Relaxed structures from a DFT study of H2 adsorbed on Mo(110) precovered with 2.3 C6H6 per nm²

They can include metastable forms and reference structures, such as a clean host or a free molecule. Learned potentials proposed many of the starting structures, and made any amorphous part.

A slab (C24H26Mo100), relaxed in rev-vdW-DF2 with the first 50 atoms held:
150
Lattice="13.6343 0 0 -4.5448 12.8545 0 0 0 22.5" pbc="T T F"
Mo 0 0 6
Mo 2.727 0 6
Mo 5.454 0 6
Mo 8.181 0 6
Mo 10.907 0 6
Mo -0.909 2.571 6
Mo 1.818 2.571 6
Mo 4.545 2.571 6
Mo 7.272 2.571 6
Mo 9.998 2.571 6
Mo -1.818 5.142 6
Mo 0.909 5.142 6
Mo 3.636 5.142 6
Mo 6.363 5.142 6
Mo 9.089 5.142 6
Mo -2.727 7.713 6
Mo 0 7.713 6
Mo 2.727 7.713 6
Mo 5.454 7.713 6
Mo 8.181 7.713 6
Mo -3.636 10.284 6
Mo -0.909 10.284 6
Mo 1.818 10.284 6
Mo 4.545 10.284 6
Mo 7.272 10.284 6
Mo 0.909 1.286 8.226
Mo 3.636 1.286 8.226
Mo 6.363 1.286 8.226
Mo 9.089 1.286 8.226
Mo 11.816 1.286 8.226
Mo 0 3.856 8.226
Mo 2.727 3.856 8.226
Mo 5.454 3.856 8.226
Mo 8.181 3.856 8.226
Mo 10.907 3.856 8.226
Mo -0.909 6.427 8.226
Mo 1.818 6.427 8.226
Mo 4.545 6.427 8.226
Mo 7.272 6.427 8.226
Mo 9.999 6.427 8.226
Mo -1.818 8.998 8.226
Mo 0.909 8.998 8.226
Mo 3.636 8.998 8.226
Mo 6.363 8.998 8.226
Mo 9.089 8.998 8.226
Mo -2.727 11.569 8.226
Mo 0 11.569 8.226
Mo 2.727 11.569 8.226
Mo 5.454 11.569 8.226
Mo 8.181 11.569 8.226
Mo 2.736 0.006 10.438
Mo 4.545 2.572 10.437
Mo 7.263 2.586 10.448
Mo 12.72 2.572 10.433
Mo 0.92 5.133 10.431
Mo 6.37 5.147 10.431
Mo 2.725 7.716 10.416
Mo 8.165 7.712 10.443
Mo -3.633 10.281 10.431
Mo -0.921 10.307 10.447
Mo 1.828 10.269 10.448
Mo 4.544 10.285 10.434
Mo 6.354 12.847 10.439
Mo 0 -0.001 10.473
Mo 8.189 0.002 10.464
Mo 10.011 2.548 10.45
Mo 1.823 2.569 10.482
Mo -1.79 5.138 10.456
Mo 3.645 5.143 10.476
Mo 9.112 5.131 10.476
Mo -0.016 7.718 10.475
Mo 5.436 7.716 10.469
Mo 10.88 7.715 10.452
Mo 7.267 10.287 10.481
Mo 0.901 12.852 10.462
Mo 4.558 6.422 12.545
Mo 0.886 8.975 12.546
Mo 0.913 1.27 12.561
Mo 6.372 1.27 12.628
Mo 9.08 1.345 12.559
Mo 8.2 3.893 12.551
Mo -0.921 6.414 12.564
Mo 1.829 6.414 12.646
Mo 7.26 6.441 12.581
Mo 10 6.444 12.57
Mo 6.359 8.977 12.647
Mo 0.011 11.509 12.56
Mo 2.719 11.579 12.631
Mo 8.178 11.58 12.564
Mo 3.636 1.285 12.72
Mo 11.821 1.297 12.679
Mo -0.019 3.844 12.695
Mo 2.739 3.856 12.657
Mo 5.494 3.871 12.708
Mo 10.883 3.866 12.739
Mo -1.796 8.991 12.72
Mo 3.607 8.983 12.691
Mo 9.106 9.001 12.711
Mo -2.736 11.555 12.681
Mo 5.457 11.564 12.717
H 1.285 6.701 14.432
H 2.082 6.284 14.501
C -0.238 2.131 14.633
C 9.348 10.716 14.644
C 5.22 1.25 14.784
C 10.927 2.273 14.817
C 6.073 2.427 14.794
C 3.214 2.709 14.77
C 4.077 3.889 14.777
C 5.052 8.946 14.769
C 5.897 10.137 14.766
C 3.033 10.378 14.778
C -1.815 10.565 14.8
C 3.869 11.568 14.78
C 3.789 1.389 14.924
H 0.644 1.52 14.908
C 12.115 1.463 14.864
C -0.119 3.568 14.887
C 5.5 3.739 14.934
C 11 3.728 14.92
C -1.323 4.344 14.878
C 10.431 8.495 14.858
C -1.886 9.108 14.9
C 3.625 9.072 14.914
C 9.231 9.28 14.896
H 8.471 11.327 14.929
C -3.001 11.379 14.864
C 5.301 11.448 14.92
H 5.65 0.308 15.137
H 9.984 1.815 15.149
H 7.109 2.309 15.124
H 3.648 4.829 15.131
H 5.495 8.01 15.122
H 1.996 10.477 15.113
H -0.869 11.02 15.128
H 3.426 12.5 15.143
H 2.217 2.831 15.188
H -1.254 5.387 15.209
H 10.36 7.452 15.188
H 6.897 10.03 15.18
H 12.1 0.505 15.385
H 0.759 3.988 15.379
H 10.181 4.264 15.404
H 6.079 4.531 15.408
H 3.06 8.27 15.386
H -1.07 8.572 15.391
H 8.361 8.86 15.401
H -2.979 12.333 15.392
H 3.239 0.63 15.48
H 5.841 12.216 15.477

A slab (C24H26Mo100), relaxed in rev-vdW-DF2 with the first 50 atoms held:
150
Lattice="13.6343 0 0 -4.5448 12.8545 0 0 0 22.5" pbc="T T F"
Mo 0 0 6
Mo 2.727 0 6
Mo 5.454 0 6
Mo 8.181 0 6
Mo 10.907 0 6
Mo -0.909 2.571 6
Mo 1.818 2.571 6
Mo 4.545 2.571 6
Mo 7.272 2.571 6
Mo 9.998 2.571 6
Mo -1.818 5.142 6
Mo 0.909 5.142 6
Mo 3.636 5.142 6
Mo 6.363 5.142 6
Mo 9.089 5.142 6
Mo -2.727 7.713 6
Mo 0 7.713 6
Mo 2.727 7.713 6
Mo 5.454 7.713 6
Mo 8.181 7.713 6
Mo -3.636 10.284 6
Mo -0.909 10.284 6
Mo 1.818 10.284 6
Mo 4.545 10.284 6
Mo 7.272 10.284 6
Mo 0.909 1.286 8.226
Mo 3.636 1.286 8.226
Mo 6.363 1.286 8.226
Mo 9.089 1.286 8.226
Mo 11.816 1.286 8.226
Mo 0 3.856 8.226
Mo 2.727 3.856 8.226
Mo 5.454 3.856 8.226
Mo 8.181 3.856 8.226
Mo 10.907 3.856 8.226
Mo -0.909 6.427 8.226
Mo 1.818 6.427 8.226
Mo 4.545 6.427 8.226
Mo 7.272 6.427 8.226
Mo 9.999 6.427 8.226
Mo -1.818 8.998 8.226
Mo 0.909 8.998 8.226
Mo 3.636 8.998 8.226
Mo 6.363 8.998 8.226
Mo 9.089 8.998 8.226
Mo -2.727 11.569 8.226
Mo 0 11.569 8.226
Mo 2.727 11.569 8.226
Mo 5.454 11.569 8.226
Mo 8.181 11.569 8.226
Mo 2.741 0 10.431
Mo 10.9 0.009 10.429
Mo 4.54 2.558 10.431
Mo 12.718 2.567 10.435
Mo 0.909 5.147 10.419
Mo 6.37 5.144 10.431
Mo 2.717 7.721 10.416
Mo 8.189 7.705 10.428
Mo -3.633 10.282 10.438
Mo 4.541 10.289 10.437
Mo 8.202 0.001 10.466
Mo 1.811 2.575 10.459
Mo 7.25 2.575 10.457
Mo 9.984 2.568 10.481
Mo -1.794 5.138 10.459
Mo 3.632 5.145 10.46
Mo 9.102 5.144 10.48
Mo -0.018 7.725 10.488
Mo 5.457 7.718 10.469
Mo 10.886 7.711 10.463
Mo -0.916 10.303 10.459
Mo 1.826 10.265 10.463
Mo 7.272 10.284 10.473
Mo 0.935 12.839 10.486
Mo 9.084 12.852 10.473
Mo 0.976 1.282 12.581
Mo 3.616 1.305 12.576
Mo 6.351 1.304 12.588
Mo 9.073 1.283 12.571
Mo 2.736 3.841 12.575
Mo -0.918 6.417 12.582
Mo 1.835 6.4 12.639
Mo 4.509 6.436 12.568
Mo 10.012 6.425 12.573
Mo 0.913 9.001 12.58
Mo 6.381 8.978 12.565
Mo -0.014 11.576 12.583
Mo 8.163 11.593 12.57
Mo 11.835 1.306 12.681
Mo 10.899 3.846 12.746
Mo 0.012 3.853 12.666
Mo 5.436 3.858 12.668
Mo 7.25 6.409 12.687
Mo -1.805 8.973 12.737
Mo 3.636 9.005 12.681
Mo 9.098 9.009 12.691
Mo -2.729 11.565 12.698
Mo 2.708 11.598 12.748
Mo 5.445 11.56 12.688
Mo 8.188 3.867 12.75
H 2.089 6.098 14.485
H 1.439 6.716 14.463
C -0.077 2.18 14.611
C 5.539 5.547 14.623
C 5.21 9.779 14.626
C 9.339 10.776 14.634
C 6.541 3.294 14.815
C -1.094 4.42 14.834
C -1.833 10.578 14.85
C 12.266 1.531 14.858
H 0.822 1.573 14.856
C 11.106 2.376 14.879
C 0.079 3.604 14.871
C 11.208 3.826 14.92
C 7.879 3.879 14.919
C 5.373 4.121 14.869
C 7.989 5.329 14.882
H 4.649 6.16 14.874
C 6.836 6.183 14.867
C 10.371 8.537 14.868
C -1.934 9.125 14.92
C 3.915 9.146 14.879
H 6.09 9.158 14.886
C 9.183 9.341 14.882
C 2.751 9.98 14.861
C 5.37 11.211 14.881
C -3.002 11.408 14.889
C 2.857 11.43 14.932
H 8.458 11.393 14.9
C 4.185 12.018 14.875
H 6.439 2.248 15.14
H 8.812 0.2 15.22
H -1.002 5.465 15.161
H 10.29 7.499 15.21
H 1.803 9.539 15.192
H -0.885 11.022 15.181
H 10.175 1.942 15.255
H 4.444 3.737 15.293
H 1.011 3.99 15.287
H 8.923 5.756 15.257
H 12.237 0.581 15.394
H 6.875 7.133 15.404
H 3.865 8.167 15.357
H -1.135 8.566 15.414
H 8.293 8.97 15.393
H 6.264 11.578 15.388
H 2.057 11.992 15.419
H -2.95 12.382 15.376
H 8.634 3.318 15.474
H 10.443 4.382 15.466

A slab (C24H26Mo100), relaxed in rev-vdW-DF2 with the first 50 atoms held:
150
Lattice="13.6343 0 0 -4.5448 12.8545 0 0 0 22.5" pbc="T T F"
Mo 0 0 6
Mo 2.727 0 6
Mo 5.454 0 6
Mo 8.181 0 6
Mo 10.907 0 6
Mo -0.909 2.571 6
Mo 1.818 2.571 6
Mo 4.545 2.571 6
Mo 7.272 2.571 6
Mo 9.998 2.571 6
Mo -1.818 5.142 6
Mo 0.909 5.142 6
Mo 3.636 5.142 6
Mo 6.363 5.142 6
Mo 9.089 5.142 6
Mo -2.727 7.713 6
Mo 0 7.713 6
Mo 2.727 7.713 6
Mo 5.454 7.713 6
Mo 8.181 7.713 6
Mo -3.636 10.284 6
Mo -0.909 10.284 6
Mo 1.818 10.284 6
Mo 4.545 10.284 6
Mo 7.272 10.284 6
Mo 0.909 1.286 8.226
Mo 3.636 1.286 8.226
Mo 6.363 1.286 8.226
Mo 9.089 1.286 8.226
Mo 11.816 1.286 8.226
Mo 0 3.856 8.226
Mo 2.727 3.856 8.226
Mo 5.454 3.856 8.226
Mo 8.181 3.856 8.226
Mo 10.907 3.856 8.226
Mo -0.909 6.427 8.226
Mo 1.818 6.427 8.226
Mo 4.545 6.427 8.226
Mo 7.272 6.427 8.226
Mo 9.999 6.427 8.226
Mo -1.818 8.998 8.226
Mo 0.909 8.998 8.226
Mo 3.636 8.998 8.226
Mo 6.363 8.998 8.226
Mo 9.089 8.998 8.226
Mo -2.727 11.569 8.226
Mo 0 11.569 8.226
Mo 2.727 11.569 8.226
Mo 5.454 11.569 8.226
Mo 8.181 11.569 8.226
Mo 4.548 2.561 10.434
Mo 12.721 2.569 10.437
Mo 0.903 5.147 10.417
Mo 6.379 5.149 10.425
Mo 2.73 7.714 10.422
Mo 8.171 7.712 10.442
Mo -3.63 10.279 10.433
Mo 4.546 10.28 10.429
Mo -1.806 12.849 10.434
Mo 6.355 12.845 10.436
Mo 8.178 0.009 10.486
Mo 10.007 2.55 10.463
Mo 1.819 2.564 10.473
Mo 7.259 2.587 10.454
Mo -1.797 5.136 10.46
Mo 3.634 5.143 10.464
Mo 9.113 5.125 10.485
Mo -0.015 7.722 10.479
Mo 5.44 7.713 10.462
Mo 10.88 7.711 10.453
Mo -0.917 10.307 10.451
Mo 1.828 10.269 10.454
Mo 7.27 10.288 10.48
Mo 0.9 12.849 10.463
Mo -4.54 12.851 10.475
Mo 0.944 1.277 12.568
Mo 9.093 1.327 12.562
Mo 2.703 3.878 12.57
Mo 8.162 3.857 12.592
Mo -0.916 6.411 12.567
Mo 1.837 6.409 12.65
Mo 4.57 6.396 12.558
Mo 7.254 6.437 12.571
Mo 9.994 6.433 12.58
Mo 0.893 8.972 12.551
Mo 6.362 8.972 12.644
Mo 0.018 11.537 12.571
Mo 2.731 11.575 12.633
Mo 8.186 11.582 12.566
Mo 3.663 1.314 12.704
Mo 11.823 1.293 12.677
Mo -0.007 3.841 12.691
Mo 5.46 3.87 12.659
Mo -1.785 8.99 12.719
Mo 3.619 8.974 12.688
Mo 9.112 8.997 12.704
Mo -2.729 11.556 12.691
Mo 5.466 11.559 12.718
Mo 6.371 1.263 12.754
Mo 10.883 3.864 12.751
H 2.164 6.198 14.493
H 1.389 6.663 14.468
C -0.191 2.126 14.624
C 3.877 3.151 14.624
C 9.371 10.724 14.649
C 6.345 3.045 14.801
C 10.419 8.48 14.842
C 5.089 8.918 14.761
C 5.921 10.118 14.773
C 3.053 10.321 14.768
C -1.801 10.529 14.82
C 3.881 11.521 14.752
C 4.973 0.956 14.91
H 0.699 1.518 14.884
C 12.158 1.466 14.865
C 6.282 1.586 14.924
C 3.757 1.719 14.89
C 10.978 2.284 14.852
C -0.059 3.557 14.89
C 11.061 3.737 14.934
H 2.982 3.759 14.871
C 5.146 3.831 14.854
C -1.254 4.346 14.88
C 3.659 9.026 14.91
C -1.89 9.075 14.898
C 9.233 9.285 14.888
H 8.499 11.342 14.936
C -2.969 11.365 14.878
C 5.314 11.421 14.917
H 7.28 3.52 15.133
H 5.542 7.985 15.11
H 2.018 10.415 15.109
H -0.848 10.963 15.149
H 3.428 12.444 15.114
H 10.037 1.832 15.193
H -1.177 5.389 15.209
H 10.331 7.437 15.171
H 6.921 10.019 15.188
H 5.159 4.832 15.288
H 0.384 12.786 15.289
H 12.142 0.502 15.375
H 2.882 1.337 15.42
H 0.84 3.953 15.362
H 10.252 4.282 15.426
H 3.104 8.216 15.38
H -1.082 8.523 15.384
H 8.359 8.876 15.396
H -2.921 12.32 15.403
H 7.072 1.105 15.505
H 5.836 12.195 15.482

A slab (C24H26Mo100), relaxed in rev-vdW-DF2 with the first 50 atoms held:
150
Lattice="13.6343 0 0 -4.5448 12.8545 0 0 0 22.5" pbc="T T F"
Mo 0 0 6
Mo 2.727 0 6
Mo 5.454 0 6
Mo 8.181 0 6
Mo 10.907 0 6
Mo -0.909 2.571 6
Mo 1.818 2.571 6
Mo 4.545 2.571 6
Mo 7.272 2.571 6
Mo 9.998 2.571 6
Mo -1.818 5.142 6
Mo 0.909 5.142 6
Mo 3.636 5.142 6
Mo 6.363 5.142 6
Mo 9.089 5.142 6
Mo -2.727 7.713 6
Mo 0 7.713 6
Mo 2.727 7.713 6
Mo 5.454 7.713 6
Mo 8.181 7.713 6
Mo -3.636 10.284 6
Mo -0.909 10.284 6
Mo 1.818 10.284 6
Mo 4.545 10.284 6
Mo 7.272 10.284 6
Mo 0.909 1.286 8.226
Mo 3.636 1.286 8.226
Mo 6.363 1.286 8.226
Mo 9.089 1.286 8.226
Mo 11.816 1.286 8.226
Mo 0 3.856 8.226
Mo 2.727 3.856 8.226
Mo 5.454 3.856 8.226
Mo 8.181 3.856 8.226
Mo 10.907 3.856 8.226
Mo -0.909 6.427 8.226
Mo 1.818 6.427 8.226
Mo 4.545 6.427 8.226
Mo 7.272 6.427 8.226
Mo 9.999 6.427 8.226
Mo -1.818 8.998 8.226
Mo 0.909 8.998 8.226
Mo 3.636 8.998 8.226
Mo 6.363 8.998 8.226
Mo 9.089 8.998 8.226
Mo -2.727 11.569 8.226
Mo 0 11.569 8.226
Mo 2.727 11.569 8.226
Mo 5.454 11.569 8.226
Mo 8.181 11.569 8.226
Mo 1.82 2.573 10.443
Mo 10.004 2.573 10.426
Mo 3.64 5.147 10.442
Mo 6.351 5.123 10.444
Mo -1.82 5.15 10.422
Mo -0.012 7.708 10.44
Mo 8.183 7.727 10.435
Mo 1.823 10.293 10.418
Mo 9.081 12.839 10.448
Mo 3.639 12.853 10.427
Mo 2.705 0.003 10.457
Mo 5.435 0.002 10.479
Mo 10.9 0.018 10.462
Mo 4.524 2.589 10.453
Mo 7.28 2.563 10.454
Mo 12.724 2.569 10.48
Mo 0.905 5.144 10.483
Mo 9.091 5.145 10.468
Mo -2.726 7.711 10.475
Mo 2.724 7.715 10.466
Mo 5.466 7.691 10.453
Mo -3.609 10.277 10.471
Mo -0.886 10.283 10.465
Mo 4.545 10.272 10.469
Mo 7.273 10.294 10.463
Mo 11.823 1.249 12.585
Mo 6.339 1.311 12.573
Mo 5.471 3.834 12.569
Mo 8.162 3.834 12.576
Mo -0.025 3.885 12.58
Mo 1.888 6.432 12.588
Mo 9.992 6.388 12.589
Mo 4.537 6.46 12.604
Mo 3.643 9.019 12.564
Mo -2.735 11.572 12.588
Mo -0.017 11.56 12.583
Mo 8.179 11.568 12.574
Mo 0.91 1.287 12.683
Mo 9.078 1.288 12.67
Mo 2.723 3.848 12.704
Mo 10.885 3.847 12.65
Mo 7.274 6.386 12.656
Mo -0.907 6.471 12.696
Mo -1.836 9.025 12.739
Mo 0.939 9.01 12.65
Mo 6.351 9.002 12.727
Mo 9.049 8.975 12.699
Mo 2.755 11.581 12.654
Mo 5.465 11.57 12.741
Mo 3.656 1.258 12.753
H 11.277 3.507 14.466
H 10.513 3.974 14.497
C 7.491 0.594 14.601
C 1.107 3.026 14.635
C 0.886 7.409 14.606
C 8.662 6.918 14.656
C 6.211 7.202 14.693
C -0.132 9.657 14.747
C 2.102 0.765 14.834
H 6.607 1.225 14.848
C 1.05 8.839 14.838
C 3.961 11.204 14.837
C 2.773 12.011 14.831
C 9.94 0.392 14.852
C 8.776 1.223 14.874
C 3.441 1.343 14.934
C 0.931 1.596 14.874
C 3.559 2.792 14.897
H 0.226 3.649 14.894
C 2.408 3.643 14.895
H 9.497 6.249 14.935
C 7.351 6.332 14.85
C -0.404 6.77 14.879
H 1.787 6.803 14.851
C 8.868 8.357 14.856
C 6.356 8.654 14.878
C -1.455 9.055 14.919
C 7.702 9.198 14.874
C 5.291 11.793 14.916
H 5.223 6.786 14.976
C -1.55 7.615 14.966
H -0.05 10.713 15.053
H 10.888 0.828 15.192
H 4.51 3.217 15.238
H 3.865 10.173 15.196
H -2.551 12.576 15.161
H 0.016 1.226 15.34
H 8.819 2.224 15.306
H 7.235 5.333 15.274
H 1.959 9.223 15.303
H 7.83 10.211 15.268
H 4.217 0.771 15.448
H 2.462 4.617 15.384
H -0.43 5.801 15.382
H -2.456 7.186 15.39
H 9.729 8.689 15.435
H -2.219 9.651 15.424
H 1.882 11.655 15.355
H 5.586 9.173 15.451
H 6.066 11.254 15.464

A slab (C24H26Mo100), relaxed in rev-vdW-DF2 with the first 50 atoms held:
150
Lattice="13.6343 0 0 -4.5448 12.8545 0 0 0 22.5" pbc="T T F"
Mo 0 0 6
Mo 2.727 0 6
Mo 5.454 0 6
Mo 8.181 0 6
Mo 10.907 0 6
Mo -0.909 2.571 6
Mo 1.818 2.571 6
Mo 4.545 2.571 6
Mo 7.272 2.571 6
Mo 9.998 2.571 6
Mo -1.818 5.142 6
Mo 0.909 5.142 6
Mo 3.636 5.142 6
Mo 6.363 5.142 6
Mo 9.089 5.142 6
Mo -2.727 7.713 6
Mo 0 7.713 6
Mo 2.727 7.713 6
Mo 5.454 7.713 6
Mo 8.181 7.713 6
Mo -3.636 10.284 6
Mo -0.909 10.284 6
Mo 1.818 10.284 6
Mo 4.545 10.284 6
Mo 7.272 10.284 6
Mo 0.909 1.286 8.226
Mo 3.636 1.286 8.226
Mo 6.363 1.286 8.226
Mo 9.089 1.286 8.226
Mo 11.816 1.286 8.226
Mo 0 3.856 8.226
Mo 2.727 3.856 8.226
Mo 5.454 3.856 8.226
Mo 8.181 3.856 8.226
Mo 10.907 3.856 8.226
Mo -0.909 6.427 8.226
Mo 1.818 6.427 8.226
Mo 4.545 6.427 8.226
Mo 7.272 6.427 8.226
Mo 9.999 6.427 8.226
Mo -1.818 8.998 8.226
Mo 0.909 8.998 8.226
Mo 3.636 8.998 8.226
Mo 6.363 8.998 8.226
Mo 9.089 8.998 8.226
Mo -2.727 11.569 8.226
Mo 0 11.569 8.226
Mo 2.727 11.569 8.226
Mo 5.454 11.569 8.226
Mo 8.181 11.569 8.226
Mo 5.447 0.017 10.418
Mo 7.263 2.573 10.428
Mo 12.718 2.557 10.444
Mo 0.912 5.145 10.436
Mo 9.091 5.159 10.432
Mo 2.729 7.713 10.437
Mo 10.892 7.723 10.436
Mo -0.927 10.283 10.443
Mo 7.272 10.298 10.447
Mo 6.388 12.85 10.438
Mo 2.743 0.001 10.472
Mo 1.796 2.577 10.459
Mo 4.526 2.57 10.478
Mo 9.995 2.578 10.452
Mo -1.812 5.141 10.461
Mo 3.641 5.145 10.476
Mo 6.379 5.137 10.46
Mo -0.005 7.719 10.478
Mo 5.438 7.697 10.452
Mo 8.159 7.725 10.481
Mo 1.809 10.29 10.459
Mo 4.555 10.263 10.452
Mo 9.99 10.28 10.488
Mo -4.513 12.848 10.476
Mo 3.635 12.848 10.471
Mo 0.906 1.301 12.591
Mo 3.616 1.284 12.578
Mo 9.15 1.295 12.574
Mo 11.798 1.309 12.568
Mo 10.909 3.871 12.577
Mo 4.537 6.429 12.561
Mo 7.245 6.39 12.598
Mo 10.002 6.423 12.569
Mo -0.972 6.461 12.583
Mo 9.07 8.935 12.61
Mo 0.968 8.998 12.583
Mo 3.614 9.034 12.601
Mo 2.718 11.607 12.557
Mo 6.379 1.331 12.674
Mo 5.439 3.84 12.739
Mo -0.013 3.868 12.675
Mo 8.206 3.86 12.66
Mo 1.797 6.425 12.691
Mo -1.824 9.04 12.718
Mo 6.349 8.971 12.679
Mo -2.746 11.6 12.748
Mo 0.029 11.579 12.657
Mo 5.413 11.597 12.723
Mo 8.122 11.569 12.698
Mo 2.729 3.859 12.756
C 8.139 2.211 14.599
C 0.122 5.59 14.614
C -0.052 9.932 14.607
C 7.711 9.539 14.655
C 5.258 9.841 14.708
C 6.843 1.571 14.847
H 9.031 1.587 14.839
C 1.129 3.343 14.835
C 7.141 4.466 14.778
H 0.843 9.313 14.844
C -1.034 12.19 14.793
C 5.695 2.431 14.896
C 8.311 3.634 14.855
C 2.464 3.929 14.927
C 5.805 3.877 14.91
C -0.044 4.165 14.871
C 2.575 5.38 14.865
H -0.773 6.204 14.861
C 1.415 6.227 14.865
H 8.542 8.868 14.944
C 6.394 8.964 14.866
C -1.346 9.313 14.894
C 7.917 10.98 14.862
C 5.413 11.291 14.89
C 0.134 11.358 14.851
C -2.366 11.61 14.934
C 6.758 11.825 14.904
H 4.269 9.429 14.987
C -2.486 10.171 14.969
H 3.605 0.382 15.111
H 7.245 5.512 15.106
H 1.031 2.299 15.167
H 3.513 5.821 15.22
H 4.768 2.013 15.295
H -0.965 3.79 15.316
H 9.236 4.017 15.288
H 6.271 7.978 15.315
H 1.059 11.723 15.297
H 6.885 12.84 15.288
H 6.817 0.621 15.388
H 1.458 7.185 15.387
H -1.385 8.346 15.399
H -3.398 9.755 15.39
H 8.791 11.308 15.425
H 4.624 11.843 15.407
H -3.126 12.215 15.433
H 3.225 3.373 15.478
H 5.053 4.444 15.462
H 11.108 2.232 16.164
H 11.101 2.227 16.918

A slab (C24H26Mo100), relaxed in rev-vdW-DF2 with the first 50 atoms held:
150
Lattice="13.6343 0 0 -4.5448 12.8545 0 0 0 25" pbc="T T F"
Mo 0 0 6
Mo 2.727 0 6
Mo 5.454 0 6
Mo 8.181 0 6
Mo 10.907 0 6
Mo -0.909 2.571 6
Mo 1.818 2.571 6
Mo 4.545 2.571 6
Mo 7.272 2.571 6
Mo 9.998 2.571 6
Mo -1.818 5.142 6
Mo 0.909 5.142 6
Mo 3.636 5.142 6
Mo 6.363 5.142 6
Mo 9.089 5.142 6
Mo -2.727 7.713 6
Mo 0 7.713 6
Mo 2.727 7.713 6
Mo 5.454 7.713 6
Mo 8.181 7.713 6
Mo -3.636 10.284 6
Mo -0.909 10.284 6
Mo 1.818 10.284 6
Mo 4.545 10.284 6
Mo 7.272 10.284 6
Mo 0.909 1.286 8.226
Mo 3.636 1.286 8.226
Mo 6.363 1.286 8.226
Mo 9.089 1.286 8.226
Mo 11.816 1.286 8.226
Mo 0 3.856 8.226
Mo 2.727 3.856 8.226
Mo 5.454 3.856 8.226
Mo 8.181 3.856 8.226
Mo 10.907 3.856 8.226
Mo -0.909 6.427 8.226
Mo 1.818 6.427 8.226
Mo 4.545 6.427 8.226
Mo 7.272 6.427 8.226
Mo 9.999 6.427 8.226
Mo -1.818 8.998 8.226
Mo 0.909 8.998 8.226
Mo 3.636 8.998 8.226
Mo 6.363 8.998 8.226
Mo 9.089 8.998 8.226
Mo -2.727 11.569 8.226
Mo 0 11.569 8.226
Mo 2.727 11.569 8.226
Mo 5.454 11.569 8.226
Mo 8.181 11.569 8.226
Mo 4.547 2.559 10.439
Mo 12.723 2.571 10.438
Mo 6.382 5.149 10.426
Mo 0.909 5.154 10.433
Mo 2.723 7.707 10.433
Mo 8.169 7.712 10.444
Mo -3.63 10.278 10.434
Mo 4.545 10.278 10.432
Mo -1.806 12.849 10.432
Mo 6.356 12.846 10.435
Mo 8.179 0.009 10.485
Mo 1.82 2.565 10.476
Mo 7.257 2.59 10.456
Mo 10.007 2.552 10.462
Mo -1.795 5.136 10.46
Mo 3.645 5.136 10.463
Mo 9.117 5.126 10.485
Mo -0.025 7.729 10.476
Mo 5.44 7.714 10.461
Mo 10.88 7.713 10.454
Mo -0.92 10.309 10.454
Mo 1.828 10.27 10.453
Mo 7.27 10.287 10.48
Mo 0.902 12.847 10.461
Mo -4.54 12.851 10.473
Mo 0.951 1.29 12.568
Mo 9.093 1.326 12.557
Mo 2.7 3.925 12.582
Mo 8.162 3.852 12.596
Mo -0.905 6.404 12.569
Mo 1.831 6.411 12.576
Mo 4.564 6.404 12.553
Mo 7.258 6.432 12.565
Mo 9.994 6.435 12.579
Mo 0.898 8.958 12.55
Mo 6.361 8.975 12.644
Mo 0.014 11.532 12.568
Mo 2.731 11.578 12.634
Mo 8.19 11.588 12.563
Mo 3.665 1.311 12.689
Mo 11.824 1.296 12.672
Mo 0.001 3.845 12.712
Mo 5.453 3.872 12.672
Mo -1.785 8.987 12.732
Mo 3.608 8.972 12.702
Mo 9.115 8.996 12.705
Mo -2.73 11.559 12.688
Mo 5.465 11.554 12.717
Mo 6.366 1.259 12.753
Mo 10.884 3.863 12.753
C -0.177 2.141 14.631
C 3.921 3.233 14.618
C 9.379 10.747 14.648
C 6.379 3.062 14.807
C 5.064 8.908 14.773
C 5.919 10.091 14.77
C 3.058 10.355 14.774
C -1.792 10.561 14.813
C 3.909 11.538 14.755
C 4.958 1.004 14.903
H 0.713 1.536 14.894
C 12.173 1.474 14.858
C 6.28 1.605 14.922
C 3.76 1.798 14.868
C 10.99 2.288 14.85
C -0.053 3.569 14.906
C 11.066 3.742 14.933
H 3.038 3.866 14.858
C 5.202 3.876 14.872
C -1.25 4.358 14.874
C 10.435 8.507 14.854
C 3.638 9.047 14.925
C -1.877 9.107 14.909
C 9.245 9.307 14.889
C -2.963 11.393 14.877
C 5.339 11.408 14.916
H 8.503 11.361 14.931
H 7.331 3.513 15.127
H 5.501 7.969 15.124
H 2.026 10.471 15.116
H -0.839 11 15.137
H 3.476 12.471 15.114
H 10.051 1.833 15.193
H -1.177 5.402 15.204
H 10.35 7.466 15.19
H 6.92 9.976 15.178
H 5.244 4.886 15.284
H 0.341 12.841 15.296
H 12.158 0.513 15.376
H 2.881 1.451 15.415
H 0.841 3.968 15.386
H 10.258 4.281 15.434
H 3.065 8.251 15.398
H -1.07 8.563 15.404
H 8.377 8.901 15.41
H -2.916 12.351 15.398
H 7.057 1.098 15.499
H 5.88 12.172 15.477
H 2.12 6.009 17.228
H 2.635 5.623 17.615
